Relaxed crystal structures

BaRhF5 (C2/c), relaxed in r2SCAN:
{"group": "C2/c", "cell": {"a": 9.84, "b": 7.193, "c": 7.913, "beta": 115.03}, "sites": [["Ba", "4e", 0, 0.4513, 0.25], ["Rh", "4a", 0, 0, 0], ["F", "4e", 0, 0.0683, 0.25], ["F", "8f", 0.0209, 0.2711, 0.9716], ["F", "8f", 0.2181, 0.0331, 0.6177]]}

Ba8InRh7F40 (P-1), relaxed in r2SCAN:
{"group": "P-1", "cell": {"a": 9.508, "b": 9.73, "c": 10.13, "alpha": 96.93, "beta": 99.82, "gamma": 116.53}, "sites": [["Ba", "2i", 0.1242, 0.625, 0.3747], ["Ba", "2i", 0.1255, 0.1264, 0.3779], ["Ba", "2i", 0.3798, 0.378, 0.1269], ["Ba", "2i", 0.3799, 0.8753, 0.1271], ["In", "1a", 0, 0, 0], ["Rh", "1c", 0, 0.5, 0], ["Rh", "1f", 0.5, 0, 0.5], ["Rh", "1h", 0.5, 0.5, 0.5], ["Rh", "2i", 0.249, 0.7494, 0.7503], ["Rh", "2i", 0.2521, 0.2528, 0.7472], ["F", "2i", 0.0483, 0.7132, 0.6219], ["F", "2i", 0.0487, 0.2144, 0.6212], ["F", "2i", 0.0593, 0.7027, 0.1211], ["F", "2i", 0.064, 0.2063, 0.1315], ["F", "2i", 0.1028, 0.6057, 0.8548], ["F", "2i", 0.1183, 0.1211, 0.8579], ["F", "2i", 0.1985, 0.5557, 0.621], ["F", "2i", 0.199, 0.056, 0.6203], ["F", "2i", 0.2108, 0.5463, 0.1197], ["F", "2i", 0.2174, 0.0456, 0.1261], ["F", "2i", 0.2893, 0.4554, 0.3816], ["F", "2i", 0.2887, 0.9533, 0.3813], ["F", "2i", 0.2985, 0.943, 0.8801], ["F", "2i", 0.3028, 0.4465, 0.8773], ["F", "2i", 0.3954, 0.8913, 0.6438], ["F", "2i", 0.3988, 0.3941, 0.6429], ["F", "2i", 0.4409, 0.2991, 0.3762], ["F", "2i", 0.4422, 0.7994, 0.3768], ["F", "2i", 0.4499, 0.786, 0.8788], ["F", "2i", 0.4535, 0.2893, 0.8755]]}

Ba8Rh7SbF40 (P-1), relaxed in r2SCAN:
{"group": "P-1", "cell": {"a": 9.519, "b": 9.74, "c": 10.172, "alpha": 97.12, "beta": 99.67, "gamma": 116.19}, "sites": [["Ba", "2i", 0.1173, 0.1171, 0.3701], ["Ba", "2i", 0.1166, 0.624, 0.3711], ["Ba", "2i", 0.3691, 0.3713, 0.1165], ["Ba", "2i", 0.3751, 0.8745, 0.1259], ["Rh", "1a", 0, 0, 0], ["Rh", "1c", 0, 0.5, 0], ["Rh", "1f", 0.5, 0, 0.5], ["Rh", "2i", 0.2471, 0.245, 0.7532], ["Rh", "2i", 0.253, 0.7512, 0.7499], ["Sb", "1h", 0.5, 0.5, 0.5], ["F", "2i", 0.0397, 0.2034, 0.6324], ["F", "2i", 0.0531, 0.195, 0.1289], ["F", "2i", 0.0528, 0.715, 0.6211], ["F", "2i", 0.0562, 0.6999, 0.1226], ["F", "2i", 0.1069, 0.6085, 0.8567], ["F", "2i", 0.1449, 0.1366, 0.8962], ["F", "2i", 0.1926, 0.0479, 0.6265], ["F", "2i", 0.1993, 0.0322, 0.1271], ["F", "2i", 0.2049, 0.5591, 0.6183], ["F", "2i", 0.2107, 0.5468, 0.1169], ["F", "2i", 0.2762, 0.4517, 0.3614], ["F", "2i", 0.2895, 0.9528, 0.3817], ["F", "2i", 0.3024, 0.9434, 0.8802], ["F", "2i", 0.3061, 0.4475, 0.8744], ["F", "2i", 0.3561, 0.3572, 0.6226], ["F", "2i", 0.3982, 0.8974, 0.6468], ["F", "2i", 0.4298, 0.2872, 0.3555], ["F", "2i", 0.4395, 0.7951, 0.3826], ["F", "2i", 0.4528, 0.7872, 0.8789], ["F", "2i", 0.4575, 0.2904, 0.8709]]}

Ba8LaRh7F40 (P-1), relaxed in r2SCAN:
{"group": "P-1", "cell": {"a": 10.297, "b": 10.615, "c": 10.98, "alpha": 117.92, "beta": 90.87, "gamma": 118.66}, "sites": [["Ba", "2i", 0.0969, 0.9978, 0.3604], ["Ba", "2i", 0.163, 0.5119, 0.3981], ["Ba", "2i", 0.3448, 0.502, 0.1051], ["Ba", "2i", 0.4147, 0.9998, 0.1507], ["La", "1a", 0, 0, 0], ["Rh", "1c", 0, 0.5, 0], ["Rh", "1f", 0.5, 0, 0.5], ["Rh", "1h", 0.5, 0.5, 0.5], ["Rh", "2i", 0.2447, 0.4973, 0.747], ["Rh", "2i", 0.2532, 0.0086, 0.7485], ["F", "2i", 0.0337, 0.8107, 0.6723], ["F", "2i", 0.0633, 0.4392, 0.1241], ["F", "2i", 0.1075, 0.4161, 0.861], ["F", "2i", 0.107, 0.5248, 0.6454], ["F", "2i", 0.1119, 0.2517, 0.5956], ["F", "2i", 0.1381, 0.9469, 0.1139], ["F", "2i", 0.171, 0.2815, 0.171], ["F", "2i", 0.1725, 0.1333, 0.8848], ["F", "2i", 0.191, 0.0548, 0.6129], ["F", "2i", 0.205, 0.7141, 0.1107], ["F", "2i", 0.3075, 0.963, 0.8911], ["F", "2i", 0.3277, 0.2595, 0.3693], ["F", "2i", 0.3508, 0.9028, 0.6057], ["F", "2i", 0.3651, 0.0278, 0.3993], ["F", "2i", 0.3646, 0.7538, 0.3491], ["F", "2i", 0.3712, 0.5631, 0.6223], ["F", "2i", 0.3788, 0.746, 0.8935], ["F", "2i", 0.384, 0.4715, 0.8476], ["F", "2i", 0.4381, 0.5629, 0.378], ["F", "2i", 0.4664, 0.2061, 0.8421]]}

Ba8CrRh7F40 (P-1), relaxed in HSEsol:
{"group": "P-1", "cell": {"a": 9.808, "b": 10.311, "c": 10.364, "alpha": 90.75, "beta": 117.87, "gamma": 117.76}, "sites": [["Ba", "2i", 0.0478, 0.1139, 0.3646], ["Ba", "2i", 0.0478, 0.6161, 0.8655], ["Ba", "2i", 0.4497, 0.3841, 0.1337], ["Ba", "2i", 0.4532, 0.8855, 0.6355], ["Cr", "1a", 0, 0, 0], ["Rh", "1d", 0.5, 0, 0], ["Rh", "1g", 0, 0.5, 0.5], ["Rh", "1h", 0.5, 0.5, 0.5], ["Rh", "2i", 0.0002, 0.7499, 0.2502], ["Rh", "2i", 0.4999, 0.25, 0.7499], ["F", "2i", 0.0512, 0.8743, 0.924], ["F", "2i", 0.0552, 0.3708, 0.4218], ["F", "2i", 0.0566, 0.173, 0.6218], ["F", "2i", 0.0567, 0.6724, 0.1221], ["F", "2i", 0.0864, 0.1414, 0.8933], ["F", "2i", 0.0923, 0.6433, 0.3936], ["F", "2i", 0.2352, 0.1147, 0.1758], ["F", "2i", 0.2417, 0.4356, 0.8725], ["F", "2i", 0.2424, 0.6226, 0.6844], ["F", "2i", 0.2419, 0.9359, 0.3731], ["F", "2i", 0.2562, 0.8783, 0.8172], ["F", "2i", 0.2584, 0.064, 0.6277], ["F", "2i", 0.258, 0.3767, 0.3151], ["F", "2i", 0.2586, 0.564, 0.1276], ["F", "2i", 0.4079, 0.3569, 0.6067], ["F", "2i", 0.4083, 0.8573, 0.1073], ["F", "2i", 0.4435, 0.327, 0.8783], ["F", "2i", 0.4436, 0.8268, 0.3785], ["F", "2i", 0.4474, 0.131, 0.0785], ["F", "2i", 0.4469, 0.6305, 0.5789]]}

Ba8BiRh7F40 (P-1), relaxed in r2SCAN:
{"group": "P-1", "cell": {"a": 10.683, "b": 10.699, "c": 10.754, "alpha": 60.87, "beta": 60.85, "gamma": 61.86}, "sites": [["Ba", "2i", 0.0983, 0.6516, 0.3784], ["Ba", "2i", 0.1574, 0.5904, 0.8704], ["Ba", "2i", 0.3507, 0.8987, 0.623], ["Ba", "2i", 0.41, 0.842, 0.1332], ["Bi", "1a", 0, 0, 0], ["Rh", "1b", 0, 0, 0.5], ["Rh", "1e", 0.5, 0.5, 0], ["Rh", "1h", 0.5, 0.5, 0.5], ["Rh", "2i", 0.2484, 0.2517, 0.2485], ["Rh", "2i", 0.2559, 0.2548, 0.739], ["F", "2i", 0.0836, 0.8749, 0.6672], ["F", "2i", 0.0859, 0.3695, 0.8722], ["F", "2i", 0.1145, 0.3444, 0.1282], ["F", "2i", 0.1195, 0.1324, 0.4397], ["F", "2i", 0.1234, 0.4127, 0.3393], ["F", "2i", 0.1412, 0.1329, 0.7725], ["F", "2i", 0.1414, 0.9008, 0.142], ["F", "2i", 0.1516, 0.8172, 0.9027], ["F", "2i", 0.1679, 0.3948, 0.5785], ["F", "2i", 0.1713, 0.8659, 0.3886], ["F", "2i", 0.3361, 0.6329, 0.1169], ["F", "2i", 0.3387, 0.1098, 0.9052], ["F", "2i", 0.3676, 0.6643, 0.5854], ["F", "2i", 0.3699, 0.5848, 0.3785], ["F", "2i", 0.3731, 0.0925, 0.1551], ["F", "2i", 0.3748, 0.3802, 0.6962], ["F", "2i", 0.3757, 0.3727, 0.0583], ["F", "2i", 0.3827, 0.1577, 0.3679], ["F", "2i", 0.4229, 0.1333, 0.6143], ["F", "2i", 0.4225, 0.6213, 0.8288]]}

Ba8ScRh7F40 (P-1), relaxed in r2SCAN:
{"group": "P-1", "cell": {"a": 9.507, "b": 9.727, "c": 10.097, "alpha": 96.96, "beta": 99.8, "gamma": 116.67}, "sites": [["Ba", "2i", 0.1259, 0.1265, 0.3776], ["Ba", "2i", 0.1261, 0.6246, 0.3755], ["Ba", "2i", 0.3761, 0.8758, 0.1257], ["Ba", "2i", 0.3787, 0.3776, 0.1274], ["Sc", "1a", 0, 0, 0], ["Rh", "1c", 0, 0.5, 0], ["Rh", "1f", 0.5, 0, 0.5], ["Rh", "1h", 0.5, 0.5, 0.5], ["Rh", "2i", 0.2495, 0.7498, 0.7502], ["Rh", "2i", 0.2507, 0.2511, 0.7497], ["F", "2i", 0.0405, 0.7054, 0.629], ["F", "2i", 0.0458, 0.2108, 0.6231], ["F", "2i", 0.0523, 0.6956, 0.1288], ["F", "2i", 0.0609, 0.2003, 0.1286], ["F", "2i", 0.1214, 0.1229, 0.8666], ["F", "2i", 0.1445, 0.6427, 0.8938], ["F", "2i", 0.1923, 0.5492, 0.6268], ["F", "2i", 0.1966, 0.0537, 0.6221], ["F", "2i", 0.2033, 0.5388, 0.1278], ["F", "2i", 0.2095, 0.039, 0.1211], ["F", "2i", 0.2905, 0.4561, 0.3806], ["F", "2i", 0.296, 0.9608, 0.3735], ["F", "2i", 0.3035, 0.447, 0.8786], ["F", "2i", 0.3062, 0.9503, 0.8737], ["F", "2i", 0.3562, 0.8582, 0.6074], ["F", "2i", 0.393, 0.3893, 0.6397], ["F", "2i", 0.4423, 0.2995, 0.3759], ["F", "2i", 0.4478, 0.8046, 0.371], ["F", "2i", 0.4547, 0.2905, 0.8768], ["F", "2i", 0.4586, 0.7942, 0.871]]}

Ba8GaRh7F40 (P-1), relaxed in r2SCAN:
{"group": "P-1", "cell": {"a": 9.481, "b": 9.747, "c": 10.063, "alpha": 96.81, "beta": 100.07, "gamma": 116.92}, "sites": [["Ba", "2i", 0.125, 0.1242, 0.3743], ["Ba", "2i", 0.1257, 0.6243, 0.375], ["Ba", "2i", 0.3734, 0.3742, 0.1229], ["Ba", "2i", 0.3736, 0.8755, 0.1249], ["Ga", "1a", 0, 0, 0], ["Rh", "1c", 0, 0.5, 0], ["Rh", "1f", 0.5, 0, 0.5], ["Rh", "1h", 0.5, 0.5, 0.5], ["Rh", "2i", 0.249, 0.2493, 0.7497], ["Rh", "2i", 0.2506, 0.7501, 0.75], ["F", "2i", 0.0378, 0.7036, 0.6314], ["F", "2i", 0.0388, 0.2046, 0.6265], ["F", "2i", 0.0454, 0.1841, 0.1167], ["F", "2i", 0.0524, 0.6945, 0.1296], ["F", "2i", 0.1312, 0.13, 0.8799], ["F", "2i", 0.1472, 0.6408, 0.8939], ["F", "2i", 0.1924, 0.0499, 0.6243], ["F", "2i", 0.1924, 0.5497, 0.6257], ["F", "2i", 0.1936, 0.0311, 0.1153], ["F", "2i", 0.2022, 0.5358, 0.1285], ["F", "2i", 0.2959, 0.4602, 0.371], ["F", "2i", 0.2985, 0.9641, 0.3697], ["F", "2i", 0.3068, 0.4496, 0.8747], ["F", "2i", 0.3088, 0.9505, 0.8738], ["F", "2i", 0.3517, 0.86, 0.6057], ["F", "2i", 0.3575, 0.361, 0.6086], ["F", "2i", 0.4475, 0.8045, 0.3716], ["F", "2i", 0.4478, 0.3047, 0.3709], ["F", "2i", 0.4598, 0.2945, 0.8728], ["F", "2i", 0.4634, 0.7969, 0.8698]]}

Ba8AlRh7F40 (P-1), relaxed in r2SCAN:
{"group": "P-1", "cell": {"a": 9.459, "b": 9.751, "c": 10.034, "alpha": 96.46, "beta": 100.04, "gamma": 117.07}, "sites": [["Ba", "2i", 0.1247, 0.1244, 0.373], ["Ba", "2i", 0.1254, 0.6239, 0.3747], ["Ba", "2i", 0.3714, 0.8767, 0.1243], ["Ba", "2i", 0.3719, 0.373, 0.1224], ["Al", "1a", 0, 0, 0], ["Rh", "1c", 0, 0.5, 0], ["Rh", "1f", 0.5, 0, 0.5], ["Rh", "1h", 0.5, 0.5, 0.5], ["Rh", "2i", 0.2474, 0.247, 0.7514], ["Rh", "2i", 0.2511, 0.7499, 0.7496], ["F", "2i", 0.0375, 0.2031, 0.6273], ["F", "2i", 0.0368, 0.7026, 0.6324], ["F", "2i", 0.043, 0.1761, 0.1113], ["F", "2i", 0.0507, 0.693, 0.1295], ["F", "2i", 0.1265, 0.1251, 0.8825], ["F", "2i", 0.1503, 0.6421, 0.8958], ["F", "2i", 0.1848, 0.0255, 0.1081], ["F", "2i", 0.1918, 0.0492, 0.6253], ["F", "2i", 0.1928, 0.5497, 0.6261], ["F", "2i", 0.2015, 0.5348, 0.1296], ["F", "2i", 0.2953, 0.4592, 0.3707], ["F", "2i", 0.2999, 0.9665, 0.3683], ["F", "2i", 0.3056, 0.4476, 0.8751], ["F", "2i", 0.3096, 0.9503, 0.8722], ["F", "2i", 0.3478, 0.8583, 0.6027], ["F", "2i", 0.3573, 0.36, 0.6101], ["F", "2i", 0.4477, 0.8054, 0.3713], ["F", "2i", 0.449, 0.3053, 0.3717], ["F", "2i", 0.4588, 0.2927, 0.8744], ["F", "2i", 0.4654, 0.7977, 0.8681]]}
